Relaxed structures: Fm-3m NiSi2(110) on P63mc GaN(11-20)

3 cells of NiSi2(110) on 2 of GaN(11-20), with [001] along [0001]; the film is strained by −3.3% and −3.6% in the plane and +3.3% along its normal. The learned potential PET-MAD placed the film on the substrate, for up to three pairs of terminations. DFT then relaxed up to 6 Å on each side of the interface, with the rest of the substrate held and the rest of the film rigid, and the same atoms of each slab alone.

The interface (48 Ga, 48 N, 21 Ni and 42 Si atoms), relaxed in r2SCAN+rVV10:
159
Lattice="5.1828 0 0 0 11.0241 0 0 0 44.8" pbc="T T F"
N 3.25 0.934 6.691
N 0.658 4.575 6.692
N 3.25 6.446 6.691
N 0.658 10.087 6.692
Ga 5.057 0.725 6.92
Ga 2.465 4.783 6.918
Ga 5.057 6.237 6.92
Ga 2.465 10.295 6.918
Ga 2.592 1.857 8.24
Ga 5.181 3.653 8.239
Ga 2.592 7.369 8.24
Ga 5.181 9.165 8.239
N 0.642 1.835 8.278
N 3.233 3.675 8.278
N 0.642 7.347 8.278
N 3.233 9.187 8.278
N 3.223 0.927 9.868
Ga 5.177 0.911 9.896
N 0.632 4.583 9.867
Ga 2.586 4.6 9.895
N 3.223 6.439 9.868
Ga 5.177 6.424 9.896
N 0.632 10.095 9.867
Ga 2.586 10.112 9.895
N 0.639 1.837 11.462
Ga 2.591 1.837 11.462
Ga 0 3.675 11.462
N 3.23 3.675 11.462
N 0.639 7.349 11.462
Ga 2.591 7.349 11.462
Ga 0 9.187 11.462
N 3.23 9.187 11.462
Ga 0 0.919 13.054
N 3.23 0.919 13.054
N 0.639 4.593 13.054
Ga 2.591 4.593 13.054
Ga 0 6.431 13.054
N 3.23 6.431 13.054
N 0.639 10.105 13.054
Ga 2.591 10.105 13.054
N 0.639 1.837 14.645
Ga 2.591 1.837 14.645
Ga 0 3.675 14.645
N 3.23 3.675 14.645
N 0.639 7.349 14.645
Ga 2.591 7.349 14.645
Ga 0 9.187 14.645
N 3.23 9.187 14.645
Ga 0 0.919 16.236
N 3.23 0.919 16.236
N 0.639 4.593 16.236
Ga 2.591 4.593 16.236
Ga 0 6.431 16.236
N 3.23 6.431 16.236
N 0.639 10.105 16.236
Ga 2.591 10.105 16.236
N 0.639 1.837 17.827
Ga 2.591 1.837 17.827
Ga 0 3.675 17.827
N 3.23 3.675 17.827
N 0.639 7.349 17.827
Ga 2.591 7.349 17.827
Ga 0 9.187 17.827
N 3.23 9.187 17.827
N 3.232 0.915 19.417
Ga 5.182 0.91 19.4
N 0.646 4.599 19.409
Ga 2.596 4.597 19.413
Ga 0.003 6.431 19.419
N 3.235 6.431 19.415
N 0.637 10.099 19.415
Ga 2.589 10.101 19.423
Ga 2.593 1.84 21.003
N 0.647 1.859 20.962
Ga 0.011 3.687 20.997
N 3.245 3.673 20.997
N 0.646 7.329 21.011
Ga 2.594 7.357 21.002
N 3.228 9.187 21.011
Ga 5.177 9.16 21.004
Ga 5.176 0.894 22.494
N 0.64 10.122 22.54
N 3.24 0.909 22.595
N 0.681 4.592 22.601
Ga 2.623 4.612 22.577
Ga 0.019 6.439 22.635
N 3.262 6.421 22.577
Ga 2.58 10.089 22.636
N 0.677 1.707 24.084
N 3.327 3.673 24.104
N 0.659 7.508 24.098
Ga 2.656 1.847 24.182
Ga 0.103 3.594 24.155
Ga 2.629 7.324 24.155
N 3.212 9.192 24.219
Ga 5.16 9.417 24.226
Si 0.559 0.705 25.627
Si 3.178 4.164 25.849
Si 0.594 7.617 25.896
Ni 2.026 9.696 26.062
Si 3.474 0.513 26.368
Si 0.718 4.218 26.399
Ni 2.152 6.072 26.402
Ni 2.086 2.265 26.55
Si 3.493 7.856 26.541
Si 0.829 9.672 28.152
Si 3.269 9.706 28.182
Si 0.782 2.315 28.34
Si 0.808 6.075 28.263
Ni 4.641 0.461 28.418
Si 3.35 2.326 28.358
Ni 4.672 4.194 28.371
Si 3.334 6.024 28.357
Ni 4.638 7.884 28.511
Si 0.743 0.475 30.272
Si 3.404 0.504 30.303
Si 0.728 4.178 30.28
Si 3.394 4.177 30.27
Ni 2.047 6.01 30.337
Si 3.387 7.838 30.34
Si 0.749 7.883 30.317
Ni 2.097 9.693 30.291
Ni 2.062 2.338 30.355
Ni 4.656 0.496 32.262
Si 0.804 2.334 32.264
Si 3.323 2.335 32.263
Ni 4.656 4.171 32.262
Si 0.804 6.009 32.264
Si 3.323 6.01 32.263
Ni 4.656 7.846 32.262
Si 0.804 9.684 32.264
Si 3.323 9.684 32.263
Si 0.748 0.5 34.191
Si 3.379 0.499 34.19
Ni 2.063 2.336 34.19
Si 0.748 4.174 34.191
Si 3.379 4.174 34.19
Ni 2.063 6.011 34.19
Si 0.748 7.849 34.191
Si 3.379 7.848 34.19
Ni 2.063 9.685 34.19
Ni 4.653 0.501 36.038
Ni 4.653 4.176 36.038
Ni 4.653 7.85 36.038
Si 0.793 2.339 36.191
Si 3.329 2.34 36.191
Si 0.793 6.014 36.191
Si 3.329 6.014 36.191
Si 0.793 9.688 36.191
Si 3.329 9.689 36.191
Ni 2.059 2.346 38.031
Ni 2.059 6.02 38.031
Ni 2.059 9.695 38.031
Si 0.668 0.507 38.144
Si 3.449 0.506 38.139
Si 0.668 4.182 38.144
Si 3.449 4.181 38.139
Si 0.668 7.856 38.144
Si 3.449 7.856 38.139

The strained slab of Fm-3m NiSi2(110) alone (21 Ni and 42 Si atoms), relaxed in r2SCAN+rVV10:
63
Lattice="5.1828 0 0 0 11.0241 0 0 0 25.6" pbc="T T F"
Si 0.729 0.495 6.902
Si 3.509 0.495 6.902
Si 0.729 4.17 6.902
Si 3.509 4.17 6.902
Si 0.729 7.844 6.902
Si 3.509 7.844 6.902
Ni 2.119 2.332 6.972
Ni 2.119 6.007 6.972
Ni 2.119 9.682 6.972
Si 0.862 2.332 8.832
Si 3.376 2.332 8.832
Si 0.862 6.007 8.832
Si 3.376 6.006 8.832
Si 0.862 9.681 8.832
Si 3.376 9.681 8.832
Ni 4.71 0.494 8.979
Ni 4.71 4.169 8.979
Ni 4.71 7.844 8.979
Ni 2.119 2.331 10.847
Ni 2.119 6.006 10.847
Ni 2.119 9.681 10.847
Si 0.792 0.494 10.853
Si 3.447 0.494 10.854
Si 0.792 4.169 10.853
Si 3.447 4.169 10.854
Si 0.792 7.843 10.853
Si 3.447 7.843 10.854
Ni 4.711 0.492 12.8
Si 0.86 2.33 12.801
Si 3.379 2.331 12.801
Ni 4.711 4.167 12.8
Si 0.86 6.005 12.801
Si 3.379 6.005 12.801
Ni 4.711 7.841 12.8
Si 0.86 9.68 12.801
Si 3.379 9.68 12.801
Si 0.803 0.495 14.729
Si 3.434 0.495 14.728
Ni 2.119 2.332 14.728
Si 0.803 4.17 14.729
Si 3.434 4.169 14.728
Ni 2.119 6.006 14.728
Si 0.803 7.845 14.729
Si 3.434 7.844 14.728
Ni 2.119 9.681 14.728
Ni 4.709 0.497 16.575
Ni 4.709 4.171 16.575
Ni 4.709 7.846 16.575
Si 0.849 2.335 16.728
Si 3.385 2.335 16.729
Si 0.849 6.009 16.728
Si 3.385 6.01 16.729
Si 0.849 9.684 16.728
Si 3.385 9.685 16.729
Ni 2.115 2.341 18.569
Ni 2.115 6.016 18.569
Ni 2.115 9.691 18.569
Si 0.724 0.503 18.681
Si 3.504 0.502 18.677
Si 0.724 4.177 18.681
Si 3.504 4.177 18.677
Si 0.724 7.852 18.681
Si 3.504 7.851 18.677
